Relaxed structures from a DFT study of interstitial H near the interface of amorphous Al2O3 on amorphous SiO2

They can include metastable forms and reference structures, such as a clean host or a free molecule. Learned potentials proposed many of the starting structures, and made any amorphous part.

A periodic cell (Al104HO296Si70, charge -1), relaxed in HSE06:
471
Lattice="11 11 0 -11 11 0 0 0 24.3453" pbc="T T T"
Al 2.362 8.423 0.053
Al -5.651 11.994 0.141
Al 5.353 11.997 0.124
Al 2.497 13.889 0.117
Al 2.379 19.442 0.064
Al 2.503 2.911 0.156
O 2.866 6.342 0.209
O 2.855 17.338 0.193
Si -3.874 7.415 0.253
Si 7.139 7.439 0.282
O 1.052 1.951 0.386
Si -2.119 5.144 0.416
O -6.809 8.701 0.362
O 4.162 8.721 0.353
O 1.028 12.949 0.352
Si -2.112 16.163 0.425
O -6.919 13.168 0.517
O 4.075 13.153 0.503
O -8.592 10.303 0.609
O 2.341 10.297 0.605
Al -5.01 15.845 0.593
Al 5.974 15.82 0.593
Al -10.101 11.208 0.779
Al 0.833 11.22 0.77
Al -0.487 2.801 0.853
Al -0.496 13.807 0.852
O -3.375 4.352 1.136
O -3.366 15.363 1.138
O -4.936 6.544 1.173
O 6.068 6.563 1.191
Al -1.159 7.753 1.236
O -1.546 12.517 1.204
O 9.441 12.528 1.184
O -2.913 8.306 1.253
O 8.11 8.315 1.284
Al -1.133 18.763 1.284
O -1.456 6.028 1.638
Al -7.155 9.987 1.647
Al 3.804 10.031 1.603
O -1.447 17.035 1.65
O 1.853 8 1.701
O -5.868 11.19 1.744
O 5.136 11.175 1.72
O 2.617 14.681 1.723
O 1.879 19.018 1.717
O 2.639 3.711 1.771
Al 2.38 6.322 1.943
Al 2.378 17.328 1.923
O -5.572 15.127 2.076
O 5.417 15.104 2.078
Al -6.828 13.962 2.185
Al 4.144 13.953 2.19
O -0.083 3.551 2.393
O -0.095 14.535 2.403
O -10.364 10.846 2.518
O 0.595 10.862 2.519
O -0.494 8.521 2.605
Al -2.499 12.272 2.59
Al 8.49 12.275 2.564
O -0.445 19.504 2.658
Al -3.597 9.099 2.837
O -3.513 10.841 2.793
O 7.485 10.841 2.785
O 1.182 5.54 2.948
Al -5.568 6.778 2.909
Al 5.433 6.778 2.933
O -5.206 8.467 2.93
Al 7.419 9.097 2.866
Al 1.241 9.192 2.882
O 1.187 16.519 2.914
Al -3.886 4.113 3
Al -0.693 5.141 2.994
O 5.817 8.456 2.977
Al -3.88 15.112 3.002
Al -0.679 16.143 2.999
Al 1.278 20.172 2.964
O -3.93 13.274 3.084
O 7.065 13.273 3.084
O 3.696 17.424 3.139
Al 1.513 3.697 3.196
O 3.682 6.445 3.188
O -7.92 9.855 3.216
O 3.055 9.876 3.178
Al 1.521 14.674 3.157
Al -5.089 11.865 3.27
Al 5.914 11.854 3.251
O 4.401 12.947 3.605
O -6.583 13.01 3.632
O -2.255 4.384 3.678
O -2.251 15.389 3.672
Al 0.304 0.891 3.899
O 1.641 2.016 3.889
O -4.637 5.619 3.914
Al 0.303 11.882 3.936
O 9.588 12.388 3.947
O 1.639 12.996 3.881
O -4.65 16.604 3.934
O -1.414 12.367 3.992
O -2.627 8.389 4.093
O -2.591 19.4 4.105
O -0.845 6.265 4.321
Al -0.821 7.993 4.341
O 2.846 15.026 4.315
O -0.844 17.259 4.325
O 2.762 4.081 4.431
Al -0.767 18.987 4.399
O 0.96 8.562 4.522
O 0.997 19.575 4.624
Al -7.151 10.264 4.739
Al 3.852 10.294 4.684
O -5.467 10.83 4.683
O 5.538 10.831 4.68
Al 3.041 16.711 4.72
Al 3.026 5.765 4.785
Al 3.145 13.329 4.968
Al -7.846 13.35 4.984
Al -1.877 5.188 5.346
Al -1.903 16.189 5.332
Al -1.598 2.389 5.396
O -0.151 3.361 5.393
O -10.796 10.946 5.426
Al -1.579 13.377 5.446
O 0.235 10.908 5.471
O -0.106 14.294 5.453
O 3.55 8.814 5.619
O 2.973 11.536 5.593
O -8.014 11.569 5.579
O -7.431 8.8 5.688
O 4.396 5.721 5.828
Al -4.794 5.942 5.758
Al -3.127 8.213 5.809
Al 7.893 8.219 5.811
O 4.402 16.689 5.789
Al -4.793 16.948 5.767
O 1.906 17.436 5.893
O -3.011 6.388 5.99
Al 1.863 8.347 5.974
O -2.656 14.637 6.029
O -3.027 17.39 5.992
O -2.638 3.651 6.052
O 1.989 6.606 6.12
O -3.021 10.043 6.098
O 7.962 10.049 6.104
Al 1.906 19.241 6.127
O -4.902 7.723 6.201
O 6.096 7.738 6.172
O -1.173 8.339 6.187
Al -4.494 11.033 6.217
Al 6.493 11.034 6.227
O -1.192 19.337 6.212
Al 9.68 10.445 6.432
Al -1.314 10.437 6.455
Al -9.439 11.222 6.541
Al 1.584 11.172 6.601
O -4.457 12.673 6.58
O 6.544 12.672 6.599
O -0.714 5.49 6.729
O 9.474 12.256 6.725
O -7.484 13.98 6.688
O 3.483 13.976 6.651
O -0.777 16.458 6.713
O -1.525 12.235 6.765
Al 4.721 8.536 6.893
Al -0.033 3.933 7.022
Al -6.269 8.527 6.964
Al 0.008 14.969 7.045
O -4.914 15.594 7.017
O 6.094 15.586 6.999
Al -3.906 14.165 7.143
Al 7.104 14.167 7.151
Al 4.335 15.528 7.243
Al 4.33 4.558 7.274
O -9.351 9.683 7.342
O -5.367 10.001 7.268
O 5.587 10.007 7.269
O 1.685 9.529 7.356
Al -1.188 6.92 7.618
Al -1.244 17.86 7.645
O 1.223 1.529 7.659
O 1.533 4.256 7.676
O 1.265 12.476 7.716
O 1.56 15.31 7.713
Al 1.899 17.077 7.722
H 2.359 18.701 7.702
Al 1.836 5.96 7.835
Al 2.489 2.824 8.232
O -0.873 10.489 8.192
O 10.065 10.505 8.177
Al -0.519 1.327 8.316
O 3.535 5.886 8.333
Al -0.493 12.333 8.338
Al 2.511 13.861 8.255
O 3.588 16.811 8.323
O -0.895 3.124 8.368
O -0.876 14.128 8.375
O 0.462 6.971 8.46
O -2.227 8.134 8.527
O 3.981 8.754 8.521
O 0.344 17.822 8.498
O -2.287 19.108 8.52
O -6.93 8.844 8.617
O -2.29 5.715 8.746
O -2.372 16.682 8.744
Al -8.592 9.349 8.947
O -3.661 14.276 8.949
O 4.265 14.543 8.943
Al 2.419 9.39 9.022
Al 5.687 9.606 9.01
Al -5.28 9.656 9.02
O 7.348 14.307 8.953
O -6.756 14.64 8.985
Al -2.063 9.727 9.235
Al 8.906 9.703 9.215
Al -2.04 4.064 9.333
O -3.668 10.417 9.345
O 7.295 10.381 9.335
Al -2.045 15.048 9.333
Al -3.247 7.018 9.419
Al -3.297 17.998 9.425
O -4.753 7.938 9.638
O 6.188 7.92 9.649
O 5.034 11.106 9.735
O -5.93 11.181 9.722
Al -5.176 14.65 9.841
Al 5.809 14.637 9.83
O 1.927 2.719 9.926
O -8.585 10.838 9.948
O 2.409 10.853 9.989
O 1.932 13.737 9.951
Al 3.714 5.328 10.119
Al 3.706 16.356 10.115
O -0.181 1.033 10.154
O 1.753 5.446 10.17
Al 0.676 6.87 10.238
O -0.177 12.048 10.179
Al 0.673 17.838 10.228
O 1.891 8.203 10.307
O 1.799 16.457 10.254
O 1.872 19.196 10.285
O -5.383 16.293 10.4
O 5.601 16.279 10.388
Al 6.651 11.635 10.525
Al -4.335 11.669 10.538
O -1.472 9.881 10.841
O 9.511 9.862 10.817
Al -9.429 12.218 10.781
Al 1.572 12.248 10.812
O -1.245 4.163 10.88
O 8.28 12.213 10.912
O -1.291 15.165 10.895
O -2.709 12.237 10.951
O -3.218 6.726 11.144
O 3.994 6.854 11.13
Al -7.011 10.816 11.062
Al 4.007 10.819 11.125
O -5.079 13.428 11.131
O 5.917 13.402 11.115
O 4.009 17.882 11.101
Al -5.148 6.97 11.208
Al 5.847 6.965 11.239
O -0.682 7.248 11.184
Si -1.35 11.426 11.21
Si 9.642 11.407 11.179
O -3.226 17.752 11.154
O -0.669 18.24 11.203
Al 1.521 3.942 11.265
Al 1.565 14.959 11.305
Si 2.923 7.968 11.62
Si 2.916 18.981 11.587
O 3.317 4.141 11.686
O 3.358 15.128 11.708
O -7.329 9.322 11.861
O 3.676 9.308 11.883
O -5.195 10.908 11.94
O 5.797 10.909 11.954
O -7.928 11.966 12.05
Si -1.947 7.063 12.147
O 3.083 11.974 12.085
O 0.934 2.352 12.168
O 0.949 13.36 12.198
Si -1.939 18.07 12.151
O -3.414 3.978 12.25
O -3.435 14.999 12.319
Si -1.834 4.285 12.38
Si -1.85 15.291 12.403
O 0.899 4.937 12.592
Si -4.583 13.962 12.636
Si 6.437 13.951 12.608
O -0.806 11.621 12.718
O 10.178 11.611 12.69
O 0.927 15.919 12.651
O 1.988 7.359 12.767
O -4.984 7.749 12.782
O 6.007 7.757 12.802
O 2.015 18.362 12.762
O -1.737 5.742 13.049
O -2.421 8.236 13.149
O -1.738 16.752 13.06
O -2.42 19.243 13.152
Si -0.222 1.996 13.284
Si 3.681 4.007 13.283
Si -0.212 13.011 13.31
Si 3.724 15.021 13.301
O -1.27 3.186 13.387
O -1.269 14.192 13.403
O 5.326 14.845 13.37
O -5.718 14.853 13.366
Si -4.925 11.228 13.496
Si 6.092 11.237 13.509
O -4.17 12.678 13.532
O 6.863 12.676 13.513
Si 1.629 5.967 13.556
Si 1.669 16.981 13.57
Si -7.773 12.082 13.679
Si 3.246 12.106 13.714
Si -3.923 8.401 13.789
Si 7.084 8.404 13.798
O -7.911 13.664 13.992
O 3.122 13.687 14.026
O 3.048 5.288 14.05
O -4.119 10.002 14.119
O 6.891 10.005 14.128
O 3.101 16.313 14.058
O -6.366 11.478 14.181
O 4.658 11.498 14.203
O -8.881 11.191 14.431
O 2.141 11.21 14.463
O 0.147 1.734 14.827
O 0.67 6.403 14.759
O 0.721 17.422 14.784
O 0.156 12.745 14.852
O -3.973 7.717 15.255
O 7.035 7.713 15.259
Si -9.943 11.635 15.567
Si 1.068 11.648 15.591
O 0.239 21.388 16.135
Si -0.015 6.53 16.192
O 0.258 10.393 16.155
Si 0.007 17.535 16.203
O -1.199 5.45 16.44
O -0.639 8.007 16.425
O -0.64 19.004 16.43
O -1.174 16.45 16.451
Si -4.139 7.841 16.846
Si 6.868 7.832 16.849
O -9.171 12.326 16.782
O 1.841 12.344 16.802
Si -0.307 20.354 17.244
O 1.143 6.289 17.278
O -5.602 7.291 17.26
O 5.407 7.27 17.258
O -3.904 9.417 17.294
Si -0.299 9.35 17.251
O 7.087 9.41 17.294
O 1.146 17.303 17.312
O -3.205 6.731 17.561
O -2.833 12.188 17.584
O 8.145 12.188 17.581
O -3.19 17.729 17.563
O 1.695 3.749 17.666
Si -2.16 5.526 17.749
O 1.698 14.762 17.7
Si -2.14 16.528 17.756
O -2.805 4.019 17.937
O -7.794 8.321 17.925
O 3.213 8.305 17.922
O -2.784 15.019 17.938
O -1.55 9.977 18.034
O 9.441 9.983 18.024
Si 7.959 10.587 18.049
Si 1.869 2.22 18.098
Si -3.03 10.59 18.054
Si 1.871 13.231 18.123
Si 1.855 5.24 18.25
O 3.416 5.675 18.274
Si -6.783 7.113 18.309
Si 4.221 7.091 18.301
Si 1.858 16.254 18.283
O 3.418 16.692 18.302
O 0.729 8.996 18.43
O 0.721 20.016 18.427
Si -2.973 13.524 18.565
Si 8.012 13.522 18.565
O -7.697 13.009 18.818
O 3.301 13.018 18.853
O -1.256 6.065 18.989
Si -8.791 9.001 18.988
Si 2.221 8.994 18.983
O -1.252 17.066 19.008
O 0.757 1.702 19.18
O -8.357 10.513 19.24
O 2.654 10.51 19.213
O 0.754 12.694 19.19
O -4.461 13.296 19.199
O 6.532 13.29 19.216
O -3.712 10.775 19.524
O 7.28 10.765 19.52
O 1.108 5.241 19.697
O 1.11 16.251 19.729
O -1.937 2.429 19.817
O -1.935 13.43 19.828
O 4.714 7.236 19.853
O -6.286 7.273 19.859
Si -7.662 11.796 19.891
Si 3.334 11.784 19.901
Si 6.342 11.949 20.128
Si -4.655 11.962 20.119
O -6.158 11.423 20.192
O 4.837 11.415 20.209
Si -0.332 5.735 20.278
O 2.354 8.135 20.349
Si -0.336 16.738 20.304
O 2.335 19.127 20.347
Si 0.81 1.395 20.786
Si 0.8 12.385 20.795
O -1.279 4.693 21.06
Si -7.342 7.527 21.07
Si 3.669 7.513 21.068
O -1.286 15.691 21.078
Si -1.416 3.123 21.2
O -8.603 12.236 21.158
O 2.382 12.193 21.17
Si -1.409 14.118 21.211
O -0.012 0.111 21.283
O -0.052 11.119 21.291
O -0.01 6.818 21.397
O -0.026 17.816 21.433
O 0.084 2.613 21.548
O -4.361 12.345 21.628
O 6.652 12.308 21.638
O 0.098 13.62 21.55
O 3.353 6.195 21.929
O 3.363 17.198 21.922
O -6.698 8.629 22.057
O 4.337 8.603 22.051
O -1.071 8.965 22.107
O -1.058 19.98 22.131
O -2.429 2.815 22.412
O -2.403 13.786 22.431
Si -0.907 10.5 22.536
Si 10.135 10.517 22.543
Si 0.013 7.867 22.612
Si 0.016 18.876 22.64
O -2.352 11.184 22.724
O 8.7 11.221 22.733
Si -3.29 12.487 22.808
Si 7.727 12.495 22.808
O 1.521 8.355 22.919
O 1.528 19.358 22.934
O 2.495 15.056 23.23
O 2.496 4.065 23.26
Si 3.42 5.371 23.316
Si 3.414 16.366 23.304
Si -5.949 9.149 23.357
Si 5.047 9.155 23.358
O -5.874 10.718 23.373
O 5.094 10.727 23.357
O -4.535 8.367 23.515
O 6.472 8.403 23.56
O -6.045 15.934 23.607
O 4.946 15.919 23.604
O -2.996 6.235 23.882
O -2.996 17.255 23.898
O -0.182 10.51 23.958
O -0.126 21.533 23.956
O -0.51 7.377 24.058
O -0.505 18.402 24.092
O -1.021 4.155 24.225
O -4.125 12.717 24.163
O 6.883 12.713 24.161
O -1.02 15.168 24.229
